Relaxed structures: amorphous SiO2/HfO2 with an oxide layer of 75% Li and 25% Ag

Each slab has the added oxide between SiO2 below and HfO2 above. Learned potentials melted, quenched and relaxed it. DFT then relaxed only its middle, for up to 12 steps.

A slab (Ag2Hf24Li6O100Si24), relaxed in r2SCAN:
156
Lattice="10.5 0 0 0 10.5 0 0 0 27" pbc="T T F"
O 7.656 1.917 5.236
O 2.867 2.865 5.2
O 5.545 3.432 5.167
O 0.218 3.483 5.162
O 0.972 0.906 5.299
O 0.403 8.743 5.356
O 8.999 10.304 5.355
O 10.279 6.094 5.473
O 8.203 4.44 5.571
Si 1.363 2.436 5.689
Si 7.058 3.302 5.784
Si 9.795 4.607 5.923
O 2.228 7.192 5.885
Si 0.024 10.211 5.877
Si 4.264 2.882 6.046
Si 7.805 0.562 6.1
Si 0.621 7.326 6.096
O 6.435 10.212 6.096
O 4.045 9.175 6.346
O 4.459 1.349 6.575
Si 3.308 7.849 6.894
Si 5.028 10.358 6.879
O 4.31 6.599 7.184
O 1.403 2.57 7.311
O 4.238 3.925 7.304
O 6.815 3.069 7.354
O 10.083 4.404 7.534
O 0.079 10.281 7.514
O 8.265 0.832 7.646
O 2.075 5.135 7.715
O 0.199 7.421 7.68
Si 3.682 5.298 7.937
Si 1.043 3.939 8.11
O 2.537 8.238 8.283
O 5.268 10.115 8.458
Si 9.358 0.05 8.567
Si 1.133 7.832 8.9
Si 6.885 3.091 8.96
O 8.771 9.23 9.269
O 7.765 4.354 9.431
O 3.934 5.422 9.509
O 5.395 3.242 9.563
O 0.804 3.541 9.637
O 10.197 1.028 9.65
O 7.495 1.795 9.698
O 7.971 6.781 9.972
Si 5.146 9.855 10.094
Si 7.879 8.344 10.337
O 6.345 8.758 10.288
O 0.784 7.753 10.377
Si 4.746 4.396 10.488
O 3.699 9.411 10.54
Si 0.283 2.277 10.555
Si 7.509 5.398 10.64
O 5.649 0.613 11.036
O 5.947 5.297 11.103
Si 7.082 1.324 11.201
O 1.627 2.015 11.468
O 3.731 3.718 11.482
O 9.643 2.753 11.576
O 8.269 0.363 11.715
Ag 3.464 7.524 11.788
O 8.547 8.378 11.822
Ag 1.924 9.94 11.753
O 8.385 4.988 11.95
O 7.087 2.644 12.147
Li 10.447 7.539 12.073
Si 2.453 3.186 12.347
Si 8.493 3.426 12.485
O 1.482 4.462 12.586
Si 8.957 9.741 12.678
O 0.03 9.636 12.89
O 5.373 7.677 13.009
O 0.367 6.579 13.648
O 3.032 2.664 13.719
Si 1.608 5.574 13.821
O 3.02 6.372 13.757
Li 9.206 5.615 13.904
O 8.741 3.496 14.046
O 8.115 9.774 14.072
Li 4.823 5.827 14.169
Li 3.741 8.063 14.393
Hf 6.515 8.216 14.37
Li 0.763 8.376 14.392
O 8.001 6.868 14.535
O 1.599 4.694 15.234
O 5.044 9.287 15.461
O 2.337 8.724 15.647
O 10.004 1.462 15.746
Hf 3.112 3.127 15.675
O 4.383 4.675 15.721
O 5.563 6.908 15.689
O 2.084 1.272 15.802
O 4.591 1.615 15.892
O 10.091 8.495 15.912
Hf 8.908 10.256 16.047
Hf 8.729 3.077 16.078
O 9.493 5.049 16.098
Li 3.355 6.399 16.167
Hf 3.412 10.34 16.249
Hf 8.639 6.939 16.424
O 7.575 1.208 16.497
O 7.525 8.817 16.548
O 6.948 3.597 16.825
Hf 0.707 4.995 17.303
Hf 5.628 5.119 17.275
O 1.879 6.587 17.26
Hf 5.725 8.268 17.32
Hf 0.824 1.452 17.393
Hf 5.854 1.763 17.38
O 1.872 3.288 17.366
Hf 1.034 8.398 17.38
O 7.123 6.534 17.631
O 9.852 3.122 17.801
O 2.038 10.202 17.784
O 4.855 10.246 17.826
O 9.91 10.298 17.819
O 4.654 3.315 17.926
O 4.478 6.761 17.917
O 10.015 6.815 17.923
O 0.581 1.495 19.511
O 5.83 1.494 19.509
O 0.583 4.996 19.512
O 5.833 4.996 19.511
O 0.582 8.494 19.51
O 5.832 8.494 19.511
O 3.304 1.493 19.705
O 8.554 1.492 19.704
O 3.303 4.991 19.706
O 8.555 4.992 19.706
O 3.304 8.49 19.706
O 8.554 8.492 19.706
Hf 4.417 3.241 19.994
Hf 9.669 3.241 19.994
Hf 4.419 6.742 19.995
Hf 9.668 6.743 19.994
Hf 4.417 10.242 19.993
Hf 9.668 10.242 19.993
Hf 1.832 1.49 21.094
Hf 7.081 1.49 21.094
Hf 1.832 4.99 21.097
Hf 7.082 4.99 21.096
Hf 1.832 8.489 21.096
Hf 7.082 8.49 21.094
O 0.536 3.244 21.468
O 2.978 3.24 21.52
O 5.786 3.244 21.466
O 8.228 3.24 21.519
O 0.535 6.746 21.47
O 2.977 6.738 21.519
O 5.785 6.744 21.47
O 8.227 6.74 21.518
O 0.536 10.244 21.468
O 2.977 10.24 21.517
O 5.785 10.245 21.467
O 8.227 10.24 21.517

A slab (Ag2Hf24Li6O100Si24), relaxed in r2SCAN:
156
Lattice="10.5 0 0 0 10.5 0 0 0 28" pbc="T T F"
O 1.528 5.65 5.473
O 10.086 7.745 5.572
O 4.692 8.739 5.614
O 2.846 0.21 5.721
O 0.362 1.265 5.748
O 2.357 2.89 5.674
O 7.409 8.107 5.66
O 3.949 4.829 6.098
O 2.122 8.178 6.092
O 8.904 10.155 6.142
Si 1.901 1.433 6.236
Si 2.369 4.428 6.227
Si 0.961 7.053 6.154
Si 8.849 8.543 6.293
Si 3.306 9.261 6.32
O 8.444 2.309 6.373
O 6.804 4.389 6.386
Si 5.981 8.136 6.424
Si 9.491 1.085 6.593
Si 5.364 5.053 6.867
O 5.612 6.641 6.907
Si 8.04 3.655 7.197
O 9.398 4.539 7.449
O 1.598 4.3 7.683
O 0.579 6.617 7.671
O 6.166 9.104 7.732
O 1.927 1.31 7.869
O 8.875 8.168 7.867
O 3.611 9.394 7.919
O 9.86 1.13 8.181
Si 0.256 5.11 8.187
O 5.057 4.369 8.298
O 7.438 3.297 8.674
Si 4.966 9.235 8.81
Si 0.757 1.27 8.985
Si 6.012 3.657 9.403
Si 8.748 8.463 9.454
O 5.069 2.374 9.621
O 0.215 5.044 9.805
O 5.163 7.947 9.777
O 8.088 9.937 9.823
O 0.528 2.503 9.942
O 4.787 10.38 9.927
O 1.128 10.462 9.862
O 7.727 7.343 10.096
O 10.177 8.328 10.179
Si 4.986 1.248 10.733
Si 0.773 3.846 10.749
O 6.39 4.308 10.815
Si 0.971 9.134 10.797
Si 6.342 7.712 10.875
O 2.246 8.202 11.036
O 2.332 3.888 11.164
Si 7.529 10.387 11.299
O 6.478 1.125 11.399
Li 8.3 3.919 11.55
O 3.74 1.583 11.739
O 6.687 9.064 11.763
O 5.695 6.738 11.938
O 10.33 3.779 12.078
Li 3.768 8.645 12.103
O 8.758 0.284 12.246
Si 3.061 2.969 12.332
O 0.612 9.681 12.288
Ag 1.732 6.671 12.519
Hf 5.834 4.972 12.767
O 4.223 3.853 12.938
O 7.683 4.416 13.194
Si 9.883 10.124 13.225
O 1.826 2.624 13.381
Si 0.498 3.635 13.614
O 4.293 9.202 13.82
O 9.228 8.779 13.885
O 1.067 5.101 13.975
O 0.067 0.575 14.322
Ag 6.498 9.298 14.263
Li 1.917 0.377 14.627
O 5.704 5.814 14.586
O 9.858 3.138 14.651
O 7.914 0.655 14.927
O 2.741 7.065 15.043
O 6.244 2.896 15.137
Hf 7.842 3.974 15.143
Si 9.234 8.289 15.445
O 9.9 6.819 15.503
Hf 3.871 8.621 15.573
Hf 1.242 6.109 15.835
Hf 9.567 1.185 16.032
O 7.762 8.402 16.108
O 2.328 9.757 16.148
Si 5.619 5.88 16.187
Hf 6.591 1.276 16.25
O 10.057 9.398 16.356
O 5.044 10.409 16.524
O 7.2 5.367 16.557
O 8.368 2.809 16.715
O 1.284 4.351 16.791
O 4.646 4.733 16.811
O 5.12 7.316 16.774
O 0.549 1.402 17.415
O 8.115 0.455 17.469
O 1.379 7.354 17.524
Hf 1.165 9.295 17.772
Hf 8.11 8.987 18.09
O 5.834 1.898 18.168
O 3.22 1.982 18.198
Hf 1.241 3.084 18.254
O 8.478 7.011 18.3
Hf 4.441 0.36 18.398
Hf 4.613 3.595 18.373
Hf 8.22 5.156 18.426
Li 5.023 7.78 18.765
O 9.947 4.122 18.891
Li 1.694 6.097 18.881
O 6.24 9.373 18.907
O 9.934 9.376 18.939
O 2.971 9.513 18.861
Li 7.86 1.594 18.996
O 2.809 4.342 18.988
O 6.425 4.387 18.976
O 1.14 0.397 20.572
O 4.641 0.395 20.574
O 8.144 0.398 20.573
O 1.143 5.645 20.571
O 4.642 5.646 20.569
O 8.142 5.648 20.571
O 1.146 3.119 20.767
O 4.644 3.119 20.768
O 8.144 3.12 20.766
O 1.148 8.37 20.769
O 4.644 8.369 20.769
O 8.144 8.371 20.768
Hf 2.895 4.234 21.055
Hf 6.394 4.234 21.055
Hf 9.895 4.234 21.053
Hf 2.897 9.484 21.059
Hf 6.394 9.484 21.058
Hf 9.896 9.484 21.056
Hf 1.145 1.647 22.156
Hf 4.645 1.649 22.158
Hf 8.145 1.649 22.156
Hf 1.146 6.897 22.155
Hf 4.644 6.896 22.155
Hf 8.143 6.898 22.155
O 2.892 0.356 22.528
O 6.394 0.356 22.528
O 9.895 0.352 22.528
O 2.897 5.605 22.525
O 6.393 5.604 22.525
O 9.893 5.602 22.526
O 2.895 2.797 22.585
O 6.395 2.796 22.582
O 9.895 2.793 22.579
O 2.895 8.046 22.587
O 6.394 8.045 22.584
O 9.895 8.042 22.579

A slab (Ag2Hf24Li6O100Si24), relaxed in r2SCAN:
156
Lattice="10.5 0 0 0 10.5 0 0 0 28" pbc="T T F"
O 2.196 9.582 5.423
O 3.457 1.497 5.562
O 4.907 9.695 5.581
O 2.229 6.995 5.707
O 3.56 4.339 5.805
O 10.252 8.343 5.938
Si 3.481 10.419 5.993
Si 1.383 8.343 6.141
O 7.583 8.795 6.193
Si 3.714 2.834 6.492
Si 2.72 5.62 6.471
O 10.402 2.577 6.702
Si 6.082 9.27 6.657
O 9.355 0.16 6.778
O 1.267 4.969 6.792
Si 9.071 9.065 6.849
O 5.261 2.635 7.012
O 6.335 0.138 7.473
Si 0.986 3.529 7.466
O 5.471 8.047 7.521
Si 9.438 1.567 7.558
O 2.467 2.821 7.588
O 3.37 10.364 7.633
O 7.912 2.169 7.711
O 3.667 6.087 7.718
O 1.453 8.596 7.747
Si 6.341 1.71 7.828
O 9.073 8.654 8.437
Si 4.519 7.212 8.53
Si 2.511 9.425 8.651
O 0.241 3.894 8.839
O 10.253 1.353 8.952
O 9.43 6.233 9.178
O 3.45 8.221 9.241
O 6.025 2.009 9.355
Si 8.729 7.593 9.59
Si 0.084 5.199 9.825
O 4.983 6.38 9.803
O 1.528 10.027 9.771
Li 0.799 7.95 9.878
O 1.357 6.154 9.958
O 7.257 7.222 10.073
Si 0.734 0.923 10.219
O 6.613 4.518 10.391
O 1.887 2.034 10.488
Si 6.014 2.996 10.615
Si 6.282 6.069 10.697
O 9.528 8.39 10.745
O 4.018 0.518 10.898
O 4.423 3.147 10.966
Si 3.368 1.911 11.252
O 10.151 4.625 11.301
Ag 2.758 6.442 11.466
O 0.032 0.5 11.656
O 7.021 2.289 11.667
Ag 4.023 9.268 11.935
O 6.007 6.392 12.243
Si 9.204 8.188 12.337
O 8.924 6.63 12.419
Si 9.436 5.126 12.681
O 3.036 2.191 12.838
O 8.051 4.355 12.875
O 0.224 8.566 12.902
O 8.101 9.17 12.906
Si 7.62 2.818 13.083
O 3.768 7.465 13.064
Si 0.289 10.212 13.091
O 1.868 10.399 13.473
Si 5.244 6.974 13.56
O 8.826 2.063 13.802
Li 2.093 7.86 13.845
Si 2.411 1.34 14.04
O 6.307 2.794 14.049
O 10.326 5.144 14.034
O 5.952 8.175 14.416
O 9.899 10.426 14.425
O 1.165 2.151 14.706
O 5.139 5.843 14.734
Li 1.212 4.118 14.9
O 8.68 7.599 15.019
Hf 7.773 9.349 14.953
Li 4.629 4.02 15.208
O 6.419 0.458 15.286
O 3.371 1.142 15.301
O 1.72 6.698 15.301
Li 4.608 10.126 15.355
Si 6.521 2.065 15.491
Hf 10.168 6.576 15.585
Hf 9.718 1.637 15.659
O 7.966 2.544 16.191
O 5.55 2.909 16.434
O 3.038 3.951 16.444
Hf 5.775 6.863 16.403
O 0.225 3.297 16.626
O 3.603 8.925 16.601
O 0.349 8.238 16.732
O 6.842 8.559 16.749
O 8.784 10.382 16.718
Hf 2.198 2.164 16.808
O 0.665 0.78 17.122
Hf 2.285 7.428 17.052
O 6.809 5.487 17.264
O 9.609 5.835 17.288
O 4.128 6.434 17.474
O 3.472 1.247 17.982
Hf 6.898 3.338 17.973
Hf 10.434 9.651 18.008
O 6.789 1.319 18.223
O 1.707 5.883 18.243
Hf 0.075 4.424 18.296
Hf 3.457 4.675 18.298
Li 8.099 6.466 18.266
Hf 7.148 9.944 18.267
Hf 3.629 9.919 18.377
O 1.853 8.901 18.713
O 1.86 3.35 18.774
O 8.811 3.561 18.825
O 8.784 8.813 18.849
O 5.366 9.064 18.838
O 5.155 3.704 18.887
O 0.053 4.8 20.487
O 3.552 4.799 20.488
O 7.055 4.801 20.488
O 0.053 10.048 20.469
O 3.55 10.047 20.469
O 7.052 10.048 20.471
O 0.055 2.277 20.678
O 3.557 2.275 20.677
O 7.056 2.277 20.679
O 0.053 7.522 20.67
O 3.555 7.522 20.672
O 7.054 7.522 20.671
Hf 1.806 3.391 20.974
Hf 5.306 3.391 20.974
Hf 8.805 3.393 20.974
Hf 1.804 8.639 20.954
Hf 5.305 8.639 20.953
Hf 8.805 8.638 20.954
Hf 0.055 0.802 22.057
Hf 3.555 0.801 22.057
Hf 7.056 0.802 22.058
Hf 0.054 6.058 22.067
Hf 3.554 6.059 22.068
Hf 7.054 6.059 22.068
O 1.802 4.767 22.442
O 5.304 4.767 22.442
O 8.803 4.767 22.443
O 1.805 10.014 22.422
O 5.303 10.013 22.421
O 8.807 10.011 22.422
O 1.806 1.952 22.493
O 5.307 1.951 22.496
O 8.805 1.951 22.495
O 1.803 7.208 22.487
O 5.304 7.209 22.489
O 8.804 7.208 22.489

A slab (Ag2Hf24Li6O100Si24), relaxed in r2SCAN:
156
Lattice="10.5 0 0 0 10.5 0 0 0 28" pbc="T T F"
O 2.8 1.732 5.328
O 3.78 4.45 5.421
O 2.109 9.531 5.561
O 5.702 6.305 5.676
O 2.849 6.98 5.753
Si 3.501 2.99 6.111
Si 4.111 5.93 6.072
O 8.087 7.658 6.147
Si 2.239 0.499 6.259
Si 1.842 8.138 6.402
O 8.111 5.045 6.549
Si 7.133 6.383 6.549
O 0.204 7.961 6.459
O 4.866 2.257 6.601
O 0.777 1.049 6.686
O 9.102 10.183 6.664
Si 9.228 8.556 6.916
O 8.94 2.442 6.974
Si 9.775 1.052 7.273
O 2.535 3.349 7.375
O 3.264 0.193 7.54
Si 8.142 3.76 7.574
O 4.159 5.885 7.696
O 6.579 3.515 7.852
O 2.259 8.384 7.971
Si 5.511 2.351 8.075
O 6.653 6.576 8.091
O 4.837 8.443 8.105
Si 3.508 9.333 8.434
Si 5.133 6.892 8.539
O 8.918 8.432 8.507
O 6.283 1.079 8.721
O 9.939 0.973 8.893
Si 2.794 3.078 8.944
O 4.367 2.756 9.144
O 8.663 4.085 9.085
O 1.872 1.705 9.254
Si 0.652 0.856 9.912
Si 9.303 9.194 9.954
O 3.534 9.854 9.963
O 4.934 6.427 10.06
O 0.409 9.728 10.082
Si 6.915 0.873 10.208
O 8.055 10.253 10.201
O 2.576 3.894 10.352
Si 8.148 3.778 10.591
O 7.486 2.308 10.692
O 7.061 4.928 10.938
O 5.66 0.492 11.192
Si 6.06 6.172 11.2
O 9.206 8.247 11.243
Si 4.043 0.126 11.311
O 0.177 1.553 11.258
O 6.78 7.585 11.331
O 3.241 1.54 11.579
O 9.364 3.832 11.699
Si 2.847 3.128 11.818
Si 10.435 2.727 12.318
Si 8.033 7.963 12.346
O 1.424 3.332 12.601
O 5.297 5.939 12.611
O 3.978 9.647 12.586
O 3.978 3.736 12.795
Ag 1.824 9.62 13.058
Li 5.705 0.111 13.171
O 8.483 6.731 13.245
O 7.302 9.181 13.208
Li 8.13 4.916 13.312
Li 4.886 7.858 13.316
O 10.26 9.909 13.423
Si 5.233 4.553 13.536
O 9.791 2.111 13.641
O 6.6 3.754 13.595
Ag 10.37 7.545 14.313
Si 10.083 0.645 14.421
Li 6.961 2.271 14.78
O 5.65 0.558 15.005
O 4.723 5.067 14.976
Hf 6.976 9.233 15.199
O 8.695 0.524 15.315
O 0.957 0.837 15.271
O 5.374 7.931 15.301
Li 3.27 3.892 15.428
O 1.73 7.466 15.475
Li 3.267 8.669 15.612
O 8.335 7.973 15.866
O 3.329 2.379 16.678
Hf 5.063 6.28 16.675
O 6.859 2.334 16.792
O 6.929 5.164 16.756
O 3.285 10.307 16.797
Hf 5.057 1.111 16.895
O 3.107 5.114 16.861
O 10.256 2.455 16.952
O 10.259 5.578 17.008
O 6.887 10.258 17.004
Hf 1.519 1.243 17.146
Hf 8.393 6.522 17.234
Hf 1.664 6.563 17.166
Hf 8.622 1.248 17.319
O 3.586 7.545 17.523
O 10.304 10.3 17.608
O 6.471 7.413 17.808
Hf 3.341 3.8 18.416
Hf 6.758 3.814 18.356
Hf 10.31 3.963 18.411
O 5.056 2.603 18.523
O 1.162 8.194 18.459
Hf 3.188 9.258 18.485
O 1.565 2.806 18.562
O 8.961 8.151 18.562
Hf 6.982 9.127 18.593
O 8.534 2.828 18.683
O 5.042 5.199 18.712
Si 10.306 9.1 18.722
O 5.057 10.206 18.79
O 1.544 5.295 18.947
O 8.493 5.322 18.933
O 8.357 0.131 19.026
O 1.809 0.172 18.96
O 3.303 4.119 20.554
O 6.803 4.118 20.556
O 10.302 4.12 20.557
O 3.303 9.367 20.554
O 6.802 9.368 20.555
O 10.301 9.369 20.554
O 10.304 6.647 20.748
O 3.303 1.395 20.75
O 6.803 1.396 20.752
O 10.303 1.396 20.751
O 3.303 6.646 20.752
O 6.804 6.645 20.751
Hf 1.552 0.283 21.036
Hf 5.053 0.282 21.039
Hf 8.552 0.284 21.039
Hf 1.552 5.533 21.039
Hf 5.053 5.533 21.039
Hf 8.553 5.533 21.039
Hf 3.303 2.869 22.138
Hf 6.803 2.87 22.14
Hf 10.303 2.869 22.14
Hf 3.303 8.119 22.139
Hf 6.804 8.118 22.139
Hf 10.303 8.118 22.137
O 1.556 4.163 22.512
O 5.049 4.163 22.512
O 8.55 4.165 22.514
O 1.551 9.413 22.51
O 5.052 9.413 22.512
O 8.552 9.413 22.512
O 1.552 1.722 22.562
O 5.053 1.723 22.563
O 8.553 1.724 22.564
O 1.552 6.973 22.564
O 5.054 6.973 22.564
O 8.555 6.972 22.564

A slab (Ag2Hf24Li6O100Si24), relaxed in r2SCAN:
156
Lattice="10.5 0 0 0 10.5 0 0 0 28" pbc="T T F"
O 2.996 5.014 5.097
O 5.246 6.572 5.438
O 5.366 3.873 5.498
Si 4.455 5.193 5.8
O 7.318 8.254 6.033
O 0.257 4.085 6.062
O 7.016 1.911 6.237
Si 1.819 4.564 6.165
O 10.146 8.079 6.387
Si 5.887 7.631 6.523
O 3.101 0.407 6.618
O 2.465 3.141 6.686
Si 5.922 2.995 6.758
O 1.563 6.036 6.828
O 4.772 8.794 6.775
Si 8.675 8.676 6.87
O 8.685 10.321 6.919
O 2.119 8.527 7.204
Si 8.118 1.306 7.271
Si 0.922 7.451 7.267
Si 3.167 1.871 7.366
O 9.255 2.443 7.382
Si 3.418 9.474 7.351
O 4.739 2.2 7.514
Si 10.026 3.853 7.515
O 4.248 5.209 7.458
O 6.521 4.073 7.849
O 9.201 5.213 7.915
O 6.17 6.789 7.896
O 8.483 7.932 8.296
Si 5.619 5.339 8.368
O 7.323 1.287 8.685
O 0.644 3.569 8.669
O 2.486 1.594 8.822
Si 9.276 6.598 8.814
O 0.328 7.123 8.761
O 3.622 9.763 8.954
O 5.279 5.382 9.921
Si 7.356 0.471 10.098
O 8.195 9.578 10.111
Si 2.08 0.868 10.202
Si 0.516 3.378 10.312
O 8.677 6.744 10.334
O 1.226 9.96 10.258
O 5.809 0.23 10.393
Si 4.423 9.917 10.403
Li 3.413 7.227 10.487
O 0.982 1.903 10.828
O 9.487 3.604 10.845
O 4.609 8.455 10.939
O 1.605 4.367 10.988
Si 8.615 8.277 11.005
O 3.38 0.506 11.108
O 8.073 1.42 11.174
O 6.793 3.701 11.241
Si 5.579 4.77 11.436
O 10.101 8.444 11.589
Si 1.009 9.167 11.647
Si 8.181 2.961 11.654
O 4.117 4.134 11.811
O 2.135 7.977 11.891
Si 2.577 4.23 12.316
Li 5.594 7.754 12.294
O 7.656 8.322 12.281
O 5.938 5.921 12.444
O 1.037 10.165 12.973
O 2.222 5.636 13.082
O 8.381 2.945 13.251
O 2.231 3.063 13.338
Si 2.395 7.191 13.34
Li 0.815 1.96 13.538
O 5.809 9.118 13.624
Si 7.425 9.072 13.755
O 8.133 0.025 13.961
Ag 7.434 5.978 14
O 3.799 7.437 14.051
O 1.222 7.896 14.268
Si 1.385 9.555 14.468
O 8.059 8.003 14.807
Hf 8.334 1.753 14.896
O 2.861 10.015 14.884
Hf 4.516 8.96 15.147
O 10.288 2.444 15.168
Ag 3.106 3.578 15.196
Li 9.849 8.022 15.243
O 0.278 9.882 15.571
O 6.702 2.504 15.721
O 6.2 9.772 15.991
Li 7.819 8.631 16.572
O 8.986 1.225 16.985
O 4.063 4.133 16.996
Hf 0.049 2.728 17.085
O 4.346 8.379 17.136
O 9.449 4.585 17.163
O 1.628 7.765 17.228
O 9.649 7.867 17.232
O 4.227 0.994 17.278
Hf 5.522 2.763 17.278
O 1.411 4.241 17.637
Hf 0.442 9.459 17.577
O 1.279 1.276 17.771
Hf 0.336 6.161 17.791
Hf 5.646 9.995 17.837
O 6.595 4.138 18.254
O 7.431 9.414 18.421
O 6.481 1.334 18.46
Hf 3.1 7.882 18.731
Hf 8.337 0.737 18.822
Hf 2.958 0.895 18.824
Hf 3.143 4.611 18.767
Hf 8.368 4.419 18.855
O 1.939 9.593 18.907
O 1.792 6.227 19.146
Li 8.633 8.085 19.061
O 9.391 2.686 19.166
O 4.302 6.211 19.245
O 9.797 9.848 19.242
O 3.948 2.738 19.278
O 9.467 6.129 19.291
O 4.317 9.726 19.367
O 8.35 7.958 20.949
O 3.085 0.969 20.964
O 8.336 0.97 20.953
O 3.086 4.448 20.962
O 8.337 4.447 20.954
O 3.099 7.958 20.959
O 0.377 7.956 21.15
O 5.625 7.957 21.147
O 0.366 0.96 21.16
O 5.614 0.96 21.159
O 0.366 4.453 21.16
O 5.615 4.453 21.158
Hf 4.498 2.707 21.45
Hf 9.75 2.706 21.443
Hf 4.51 6.206 21.441
Hf 9.762 6.204 21.436
Hf 4.51 9.707 21.443
Hf 9.762 9.707 21.435
Hf 7.093 0.958 22.542
Hf 1.841 4.453 22.549
Hf 7.093 4.453 22.542
Hf 1.848 7.955 22.543
Hf 7.099 7.956 22.535
Hf 1.84 0.957 22.55
O 3.136 2.709 22.931
O 8.387 2.708 22.922
O 3.144 6.205 22.913
O 8.394 6.205 22.905
O 3.144 9.709 22.915
O 8.395 9.71 22.904
O 0.692 2.706 22.973
O 5.945 2.708 22.971
O 0.703 6.209 22.967
O 5.955 6.211 22.963
O 0.702 9.703 22.966
O 5.956 9.704 22.965

A slab (Ag2Hf24Li6O100Si24), relaxed in r2SCAN:
156
Lattice="10.5 0 0 0 10.5 0 0 0 28" pbc="T T F"
O 10.183 8.895 5.271
O 0.717 1.18 5.494
O 9.416 6.224 5.542
O 10.373 3.712 5.62
O 7.665 4.291 5.892
O 4.187 0.811 5.989
O 5.076 3.48 6.034
Si 9.2 7.764 6.037
Si 0.645 10.102 5.966
O 7.568 8.087 6.091
O 2.205 9.547 6.122
O 2.51 2.918 6.171
Si 9.216 4.729 6.196
Si 0.905 2.618 6.297
O 4.89 8.663 6.444
Si 3.995 2.358 6.563
Si 6.223 4.49 6.64
O 5.842 6.102 6.601
Si 3.746 9.859 6.663
Si 6.169 7.696 6.9
O 10.27 10.38 7.3
O 9.73 7.758 7.572
O 9.373 4.705 7.826
O 0.59 2.769 7.917
O 4.166 2.169 8.183
O 6.368 3.982 8.168
Si 9.988 9.17 8.313
O 3.679 10.112 8.283
O 6.127 0.39 8.465
O 6.428 7.874 8.523
Si 10.389 3.931 8.839
Si 4.596 0.791 8.946
O 0.977 9.071 8.934
O 8.571 9.499 8.991
Si 6.907 9.435 9.059
Li 0.633 1.505 9.406
O 1.104 4.784 9.447
Si 6.781 4.39 9.708
O 9.769 2.94 9.947
O 7.881 5.488 9.941
O 5.343 4.758 10.345
O 4.204 0.816 10.515
O 7.223 2.98 10.489
O 0.89 7.048 10.536
Si 1.124 8.604 10.542
O 6.31 9.392 10.555
Si 1.583 5.596 10.804
O 3.164 5.971 10.812
O 1.516 1.042 10.923
O 2.583 9.154 10.981
Si 8.654 2.467 11.056
Si 2.838 0.255 11.233
O 8.729 0.917 11.312
Si 4.633 5.688 11.421
Ag 9.236 5.646 11.555
O 10.451 9.115 11.645
O 5.507 7.061 11.677
Li 10.464 0.546 11.885
Si 6.314 8.433 11.859
O 1.01 4.956 12.121
Ag 6.416 1.225 12.186
O 7.863 8.396 12.272
O 9.136 3.188 12.477
O 4.477 4.884 12.801
Si 9.364 8.609 12.825
O 3.266 0.24 12.855
O 5.564 9.335 13.006
O 9.709 7.154 13.395
Li 1.859 4.585 13.71
Si 4.135 9.55 13.688
O 0.538 1.444 13.824
O 5.699 2.59 13.769
Si 9.826 2.667 13.847
O 3.067 3.018 13.945
Si 4.588 3.713 13.926
O 3.265 8.257 13.914
O 9.437 9.688 14.046
O 0.154 3.842 14.538
Hf 2.545 1.276 14.688
O 8.883 1.634 14.67
Hf 9.877 5.684 14.739
O 1.307 6.272 14.87
Si 10.161 0.358 14.973
Li 7.004 2.185 15.059
O 8.154 4.706 15.136
O 1.264 10.077 15.124
O 4.187 10.439 15.06
O 4.694 4.524 15.311
Hf 1.989 7.932 15.442
O 10.031 0.613 16.611
O 2.935 1.598 16.605
O 3.346 7.01 16.596
O 6.326 1.373 16.713
O 9.611 6.237 16.655
O 6.474 6.553 16.831
Hf 4.66 5.411 17.029
Hf 4.641 0.207 17.138
Hf 7.903 5.046 17.057
O 0.982 8.301 17.239
Li 1.339 10.225 17.399
Li 7.784 10.269 17.455
O 5.945 9.343 17.614
O 8.487 3.269 17.808
O 6.146 4.185 17.785
O 0.821 3.297 17.911
O 3.174 9.53 17.86
O 3.459 4.273 18.05
O 8.482 8.674 18.151
Hf 9.976 1.91 18.265
Hf 9.971 7.372 18.304
Hf 6.634 2.356 18.393
Hf 2.582 2.601 18.39
Hf 6.681 7.737 18.422
Hf 2.82 7.682 18.453
O 4.681 1.398 18.809
O 4.679 6.736 18.844
O 1.188 0.956 18.929
O 8.146 1.024 18.923
O 8.222 6.202 18.877
O 1.229 6.492 18.974
O 2.937 2.336 20.541
O 6.436 2.333 20.541
O 9.943 2.338 20.542
O 2.935 7.585 20.539
O 6.44 7.582 20.537
O 9.947 7.588 20.54
O 2.933 5.058 20.737
O 6.436 5.056 20.734
O 9.937 5.058 20.734
O 2.938 10.308 20.74
O 6.437 10.306 20.734
O 9.939 10.308 20.739
Hf 1.188 0.923 21.027
Hf 4.686 0.922 21.026
Hf 8.186 0.92 21.026
Hf 1.186 6.175 21.023
Hf 4.684 6.17 21.019
Hf 8.185 6.17 21.021
Hf 2.933 3.585 22.126
Hf 6.434 3.584 22.125
Hf 9.937 3.587 22.126
Hf 2.937 8.834 22.126
Hf 6.437 8.832 22.124
Hf 9.94 8.836 22.128
O 1.187 2.294 22.499
O 4.685 2.289 22.499
O 8.182 2.289 22.497
O 4.685 4.73 22.547
O 8.185 4.731 22.548
O 1.187 7.542 22.5
O 4.688 7.537 22.492
O 8.188 7.539 22.493
O 1.183 4.736 22.552
O 1.189 9.984 22.556
O 4.689 9.979 22.551
O 8.185 9.98 22.552
